Relaxed structures: P212121 Rb2S5(001) on Pm-3m BaSnO3(100)

2 cells of Rb2S5(001) on 5 of BaSnO3(100), with [1-10] along [012]; the film is strained by −0.6% and −4.4% in the plane and +2.3% along its normal. The learned potential PET-MAD placed the film on the substrate, for up to three pairs of terminations. DFT then relaxed up to 6 Å on each side of the interface, with the rest of the substrate held and the rest of the film rigid, and the same atoms of each slab alone.

The interface (25 Ba, 75 O, 24 Rb, 60 S and 25 Sn atoms), relaxed in r2SCAN+rVV10:
209
Lattice="4.1233 8.2465 0 -8.2465 4.1233 0 0 0 60.48" pbc="T T F"
O -2.065 2.06 7.248
O -6.188 6.183 7.248
O -2.065 6.183 7.248
O 2.059 6.183 7.248
O -2.065 10.307 7.248
Ba -8.245 4.122 7.372
Ba -4.122 4.122 7.372
Ba 0.001 4.122 7.372
Ba -4.122 8.245 7.372
Ba 0.001 8.245 7.372
Sn -2.063 2.059 9.287
O 0 2.06 9.309
O -6.184 4.122 9.309
O -2.061 4.122 9.309
Sn -6.186 6.183 9.287
O -4.123 6.183 9.309
Sn -2.063 6.183 9.287
O 0 6.183 9.309
Sn 2.061 6.183 9.287
O -6.184 8.245 9.309
O -2.061 8.245 9.309
O 2.062 8.245 9.309
O -4.123 10.307 9.309
Sn -2.063 10.306 9.287
O 0 10.307 9.309
O -2.063 2.062 11.358
Ba -4.126 4.12 11.387
Ba -0.003 4.12 11.387
O -6.186 6.185 11.358
O -2.063 6.185 11.358
O 2.061 6.185 11.358
Ba -4.126 8.244 11.387
Ba -0.002 8.244 11.387
Ba 4.121 8.244 11.387
O -2.063 10.309 11.358
O -4.123 2.062 13.421
Sn -2.062 2.062 13.421
O 0 2.062 13.421
O -6.185 4.123 13.421
O -2.062 4.123 13.421
O 2.062 4.123 13.421
Sn -6.185 6.185 13.421
O -4.123 6.185 13.421
Sn -2.062 6.185 13.421
O 0 6.185 13.421
Sn 2.062 6.185 13.421
O -2.062 8.247 13.421
O 2.062 8.246 13.421
O -4.123 10.308 13.421
Sn -2.062 10.308 13.421
Ba 0 0 15.483
O -2.062 2.062 15.483
Ba -4.123 4.123 15.483
Ba 0 4.123 15.483
O -6.185 6.185 15.483
O -2.062 6.185 15.483
O 2.062 6.185 15.483
Ba -4.123 8.246 15.483
Ba 0 8.246 15.483
O -2.062 10.308 15.483
O -4.123 2.062 17.545
Sn -2.062 2.062 17.545
O 0 2.062 17.545
O -6.185 4.123 17.545
O -2.062 4.123 17.545
O 2.062 4.123 17.545
Sn -6.185 6.185 17.545
O -4.123 6.185 17.545
Sn -2.062 6.185 17.545
O 0 6.185 17.545
Sn 2.062 6.185 17.545
O -2.062 8.247 17.545
O 2.062 8.246 17.545
O -4.123 10.308 17.545
Sn -2.062 10.308 17.545
Ba 0 0 19.606
O -2.062 2.062 19.606
Ba -4.123 4.123 19.606
Ba 0 4.123 19.606
O -6.185 6.185 19.606
O -2.062 6.185 19.606
O 2.062 6.185 19.606
Ba -4.123 8.246 19.606
Ba 0 8.246 19.606
O -2.062 10.308 19.606
Sn -2.062 2.061 21.647
O -2.056 4.122 21.641
O -4.126 6.187 21.647
Sn 2.061 6.187 21.646
O 0.01 2.053 21.697
O -6.186 4.123 21.68
O 2.048 4.121 21.668
Sn -6.179 6.186 21.672
Sn -2.069 6.179 21.662
O -0.007 6.196 21.683
O -2.065 8.244 21.693
O 2.067 8.248 21.655
O -4.119 10.298 21.658
Sn -2.065 10.306 21.675
O -0.012 10.311 21.661
O -2.115 2.095 23.675
Ba -0.002 4.125 23.741
O -2.134 6.132 23.73
O 2.103 6.175 23.679
Ba -0.025 8.273 23.745
Ba -4.089 12.347 23.749
Ba -4.143 4.111 23.761
O -6.092 6.175 23.762
Ba -4.125 8.245 23.768
O -2.078 10.333 23.773
O -0.021 2.054 25.557
Sn -2.031 2.044 25.674
O 0.007 6.209 25.677
Sn 2.032 6.213 25.672
O -2.094 8.232 25.674
O 2.059 8.247 25.677
O -4.066 2.09 25.791
O -2.092 4.122 25.826
O 2.065 4.149 25.779
Sn -6.221 6.186 25.805
Sn -2.056 6.196 25.754
Sn -2.058 10.273 25.848
O -6.142 4.1 25.851
O -4.175 10.26 25.883
O -4.123 6.209 26.047
Rb -3.957 4.006 27.871
S -7.979 4.158 28.109
Rb -4.627 8.465 28.107
S -1.287 6.533 28.446
S -6.776 6.02 28.484
S -1.844 9.895 28.53
S -0.426 8.435 28.693
S 0.245 3.428 28.871
S 3.092 8.198 29.629
S -2.859 6.322 29.799
Rb 0.868 6.299 31.428
S -4.325 11.564 31.355
Rb -5.376 4.337 31.517
S -2.247 5.407 31.502
Rb -0.397 2.468 31.939
Rb -2.422 8.742 31.964
S -5.551 7.768 32.182
S 0.596 9.875 32.159
S -3.453 2.659 33.928
S -5.514 8.844 33.928
S -0.605 4.907 34.383
S -2.666 11.092 34.383
S -6.836 4.885 34.495
S -0.651 6.946 34.495
Rb -3.813 6.072 34.676
Rb 2.372 8.133 34.676
S 1.169 4.17 35.185
S -0.893 10.355 35.185
S -1.676 2.479 37.184
S -3.737 8.664 37.184
Rb -6.603 4.051 37.695
Rb -0.418 6.112 37.695
S -3.618 5.377 37.9
S 2.567 7.438 37.9
S -4.798 7.05 37.961
S 1.387 9.111 37.961
S -0.091 2.838 38.462
S -2.153 9.023 38.462
S -0.731 3.779 40.166
S -2.793 9.964 40.166
Rb -3.91 2.916 40.437
Rb 2.275 4.977 40.437
Rb -0.78 0.504 40.899
Rb -2.842 6.689 40.899
S -5.88 5.538 41.152
S 0.305 7.6 41.152
S -5.917 4.453 42.881
S 0.267 6.515 42.881
S -2.581 4.256 43.318
S -4.642 10.441 43.318
S -2.522 2.218 43.441
S -4.584 8.403 43.441
Rb 0.637 3.106 43.624
Rb -1.424 9.291 43.624
S -4.345 5.006 44.128
S 1.84 7.068 44.128
S -7.715 4.639 46.114
S -1.53 6.701 46.114
Rb -2.749 3.057 46.643
Rb -4.81 9.242 46.643
S 0.449 3.801 46.847
S -1.613 9.986 46.847
S -6.639 6.235 46.896
S -0.454 8.296 46.896
S -3.1 6.328 47.415
S 3.085 8.389 47.415
S -2.436 5.388 49.11
S -4.498 11.573 49.11
Rb -5.475 4.207 49.44
Rb 0.71 6.269 49.44
Rb -0.335 2.486 49.855
Rb -2.397 8.671 49.855
S -5.522 7.752 50.139
S 0.663 9.814 50.139
S -3.429 2.738 51.815
S -5.491 8.923 51.815
S -0.605 4.909 52.324
S -2.667 11.094 52.324
S -7.024 4.867 52.501
S -0.839 6.929 52.501
Rb -3.986 6.016 52.69
Rb 2.199 8.078 52.69
S 1.202 4.307 53.136
S -0.859 10.492 53.136

The strained slab of P212121 Rb2S5(001) alone (24 Rb and 60 S atoms), relaxed in r2SCAN+rVV10:
84
Lattice="4.1233 8.2465 0 -8.2465 4.1233 0 0 0 38.4" pbc="T T F"
S -7.772 4.693 6.745
S -1.581 6.758 6.743
Rb -2.64 3.011 7.17
Rb -4.702 9.198 7.16
S 0.482 3.889 7.419
S -1.582 10.077 7.42
S -6.709 6.263 7.557
S -0.522 8.329 7.557
S -3.129 6.237 8.056
S 3.053 8.297 8.063
S -2.406 5.323 9.74
S -4.467 11.506 9.744
Rb -5.45 4.166 10.043
Rb 0.735 6.226 10.042
Rb -0.351 2.442 10.445
Rb -2.415 8.63 10.442
S -5.55 7.707 10.73
S 0.634 9.77 10.73
S -3.495 2.606 12.468
S -5.556 8.791 12.468
S -0.647 4.853 12.922
S -2.708 11.038 12.922
S -6.878 4.831 13.034
S -0.693 6.892 13.034
Rb -3.855 6.018 13.216
Rb 2.33 8.079 13.216
S 1.127 4.116 13.725
S -0.935 10.301 13.725
S -1.718 2.425 15.724
S -3.78 8.61 15.724
Rb -6.646 3.997 16.234
Rb -0.461 6.059 16.234
S -3.661 5.323 16.44
S 2.524 7.385 16.44
S -4.84 6.996 16.501
S 1.345 9.058 16.501
S -0.133 2.784 17.001
S -2.195 8.969 17.001
S -0.773 3.725 18.706
S -2.835 9.91 18.706
Rb -3.952 2.862 18.976
Rb 2.233 4.923 18.976
Rb -0.822 0.45 19.439
Rb -2.884 6.635 19.439
S -5.922 5.485 19.691
S 0.263 7.546 19.691
S -5.96 4.399 21.421
S 0.225 6.461 21.421
S -2.623 4.203 21.858
S -4.684 10.387 21.858
S -2.564 2.165 21.981
S -4.626 8.35 21.981
Rb 0.595 3.052 22.163
Rb -1.467 9.237 22.163
S -4.387 4.952 22.667
S 1.798 7.014 22.667
S -7.757 4.585 24.654
S -1.572 6.647 24.654
Rb -2.791 3.004 25.182
Rb -4.853 9.188 25.182
S 0.407 3.747 25.387
S -6.682 6.181 25.436
S -0.497 8.243 25.436
S -1.655 9.932 25.387
S -3.143 6.274 25.954
S 3.042 8.336 25.954
S -2.478 5.335 27.65
S -4.54 11.52 27.65
Rb -5.518 4.153 27.979
Rb 0.667 6.215 27.979
Rb -0.377 2.432 28.395
Rb -2.439 8.617 28.395
S -5.564 7.699 28.679
S 0.621 9.76 28.679
S -3.471 2.684 30.355
S -5.533 8.869 30.355
S -0.647 4.856 30.863
S -2.709 11.04 30.863
S -7.066 4.814 31.041
S -0.881 6.875 31.041
Rb -4.029 5.963 31.23
Rb 2.156 8.024 31.23
S 1.16 4.253 31.676
S -0.901 10.438 31.676

The interface (25 Ba, 75 O, 24 Rb, 60 S and 25 Sn atoms), relaxed in r2SCAN+rVV10:
209
Lattice="4.1233 8.2465 0 -8.2465 4.1233 0 0 0 60.48" pbc="T T F"
O -0.001 2.059 7.245
O -6.182 4.122 7.245
O -2.059 4.122 7.245
O -4.124 6.182 7.245
O -0.001 6.182 7.245
O -6.182 8.245 7.245
O -2.059 8.245 7.245
O 2.064 8.245 7.245
O -4.124 10.306 7.245
O -0.001 10.306 7.245
Sn -2.063 2.06 7.264
Sn -6.187 6.184 7.264
Sn -2.063 6.184 7.264
Sn 2.06 6.184 7.264
Sn -2.063 10.307 7.264
Ba -4.125 4.12 9.236
Ba -0.002 4.12 9.236
Ba -4.125 8.243 9.236
Ba -0.002 8.243 9.236
Ba 4.122 8.243 9.236
O -2.062 2.061 9.29
O -6.185 6.184 9.29
O -2.062 6.184 9.29
O 2.062 6.184 9.29
O -2.062 10.307 9.29
O -4.123 2.061 11.346
O 0.001 2.061 11.346
O -6.183 4.122 11.347
O -2.059 4.122 11.347
O -4.123 6.184 11.346
O 0.001 6.184 11.346
O -6.183 8.245 11.347
O -2.059 8.245 11.347
O 2.064 8.245 11.347
O -4.122 10.308 11.346
Sn -2.061 2.06 11.352
Sn -6.184 6.183 11.352
Sn -2.061 6.183 11.352
Sn 2.062 6.183 11.352
Sn -2.061 10.306 11.352
Ba 0 0 13.406
O -2.062 2.062 13.406
Ba -4.123 4.123 13.406
Ba 0 4.123 13.406
O -6.185 6.185 13.406
O -2.062 6.185 13.406
O 2.062 6.185 13.406
Ba -4.123 8.246 13.406
Ba 0 8.246 13.406
O -2.062 10.308 13.406
O -4.123 2.062 15.468
Sn -2.062 2.062 15.468
O 0 2.062 15.468
O -6.185 4.123 15.468
O -2.062 4.123 15.468
O 2.062 4.123 15.468
Sn -6.185 6.185 15.468
O -4.123 6.185 15.468
Sn -2.062 6.185 15.468
O 0 6.185 15.468
Sn 2.062 6.185 15.468
O -2.062 8.247 15.468
O 2.062 8.246 15.468
O -4.123 10.308 15.468
Sn -2.062 10.308 15.468
Ba 0 0 17.53
O -2.062 2.062 17.53
Ba -4.123 4.123 17.53
Ba 0 4.123 17.53
O -6.185 6.185 17.53
O -2.062 6.185 17.53
O 2.062 6.185 17.53
Ba -4.123 8.246 17.53
Ba 0 8.246 17.53
O -2.062 10.308 17.53
O -4.123 2.062 19.591
Sn -2.062 2.062 19.591
O 0 2.062 19.591
O -6.185 4.123 19.591
O -2.062 4.123 19.591
O 2.062 4.123 19.591
Sn -6.185 6.185 19.591
O -4.123 6.185 19.591
Sn -2.062 6.185 19.591
O 0 6.185 19.591
Sn 2.062 6.185 19.591
O -2.062 8.247 19.591
O 2.062 8.246 19.591
O -4.123 10.308 19.591
Sn -2.062 10.308 19.591
O -2.076 2.082 21.646
Ba -8.24 4.123 21.622
Ba -4.124 4.134 21.637
Ba -0.004 4.124 21.623
O 2.061 6.17 21.64
Ba -4.117 8.236 21.635
Ba -0.01 8.248 21.625
O -6.155 6.185 21.657
O -2.088 6.189 21.664
O -2.053 10.301 21.652
O -0.006 2.065 23.65
O -4.123 2.061 23.715
Sn -2.063 2.081 23.708
O -6.181 4.123 23.68
O -2.076 4.143 23.728
Sn -6.191 6.172 23.744
O -0.001 6.179 23.662
Sn 2.054 6.166 23.694
O -6.182 8.225 23.711
O 2.057 8.249 23.666
O -2.057 8.251 23.719
O -4.128 10.304 23.671
Sn -2.062 10.314 23.731
O -4.118 6.202 23.8
Sn -2.051 6.198 23.764
Ba 0.01 4.083 25.615
Ba 4.034 8.202 25.582
Ba 0.092 8.29 25.6
O -2.023 2.047 25.741
Ba -4.152 4.15 25.69
O 2.057 6.179 25.712
Ba -4.111 8.288 25.665
O -6.287 6.122 25.794
O -1.95 6.229 25.829
O -2.107 10.332 25.767
S -3.749 2.166 28.395
S 2.031 4.297 28.404
Rb -1.162 6.598 28.538
Rb -7.213 4.756 28.902
S 2.054 7.687 28.866
S -4.154 5.496 28.979
S -5.138 10.061 29.056
S -2.933 3.876 29.262
S -1.348 9.909 29.458
S 0.524 3.793 29.767
S -0.85 9.042 31.253
S 1.239 2.863 31.444
Rb -3.877 7.913 31.549
Rb -1.828 1.692 31.587
Rb -4.95 4.077 32.019
Rb 1.199 6.235 31.954
S -1.923 5.263 32.269
S -3.981 11.448 32.264
S -8.096 4.294 33.998
S -1.911 6.355 33.998
S -5.248 6.541 34.453
S 0.937 8.603 34.453
S -3.233 2.396 34.565
S -5.294 8.58 34.565
Rb -0.21 3.583 34.747
Rb -2.271 9.767 34.747
S -3.474 5.804 35.255
S 2.71 7.866 35.255
S -6.319 4.113 37.254
S -0.134 6.175 37.254
Rb -3 1.562 37.765
Rb -5.062 7.747 37.765
S -0.015 2.888 37.97
S -1.195 4.561 38.031
S -2.077 9.073 37.97
S -3.256 10.746 38.031
S -4.734 4.472 38.532
S 1.45 6.534 38.532
S -5.374 5.413 40.236
S 0.81 7.475 40.236
Rb -0.306 0.426 40.507
Rb -2.368 6.611 40.507
Rb 0.761 4.2 40.969
Rb -1.3 10.384 40.969
S -2.276 3.049 41.222
S -4.338 9.234 41.222
S -2.314 1.964 42.951
S -4.376 8.149 42.951
S -7.224 5.891 43.388
S -1.039 7.952 43.388
S -7.165 3.853 43.512
S -0.98 5.914 43.512
Rb -4.006 4.74 43.694
Rb 2.179 6.802 43.694
S -0.741 2.517 44.198
S -2.803 8.702 44.198
S -4.112 2.15 46.184
S 2.073 4.212 46.184
Rb -7.392 4.692 46.713
Rb -1.207 6.753 46.713
S -4.194 5.435 46.917
S 1.991 7.497 46.917
S -3.036 3.746 46.966
S -5.098 9.931 46.966
S 0.503 3.839 47.485
S -1.559 10.024 47.485
S 1.167 2.899 49.18
S -0.894 9.084 49.18
Rb -1.872 1.718 49.51
Rb -3.934 7.903 49.51
Rb -4.978 4.12 49.925
Rb 1.207 6.181 49.925
S -1.918 5.263 50.209
S -3.98 11.448 50.209
S -8.072 4.372 51.886
S -1.887 6.434 51.886
S -5.248 6.543 52.394
S 0.937 8.605 52.394
S -3.421 2.378 52.571
S -5.482 8.563 52.571
Rb -0.383 3.527 52.76
Rb -2.445 9.712 52.76
S -3.441 5.941 53.206
S 2.744 8.003 53.206
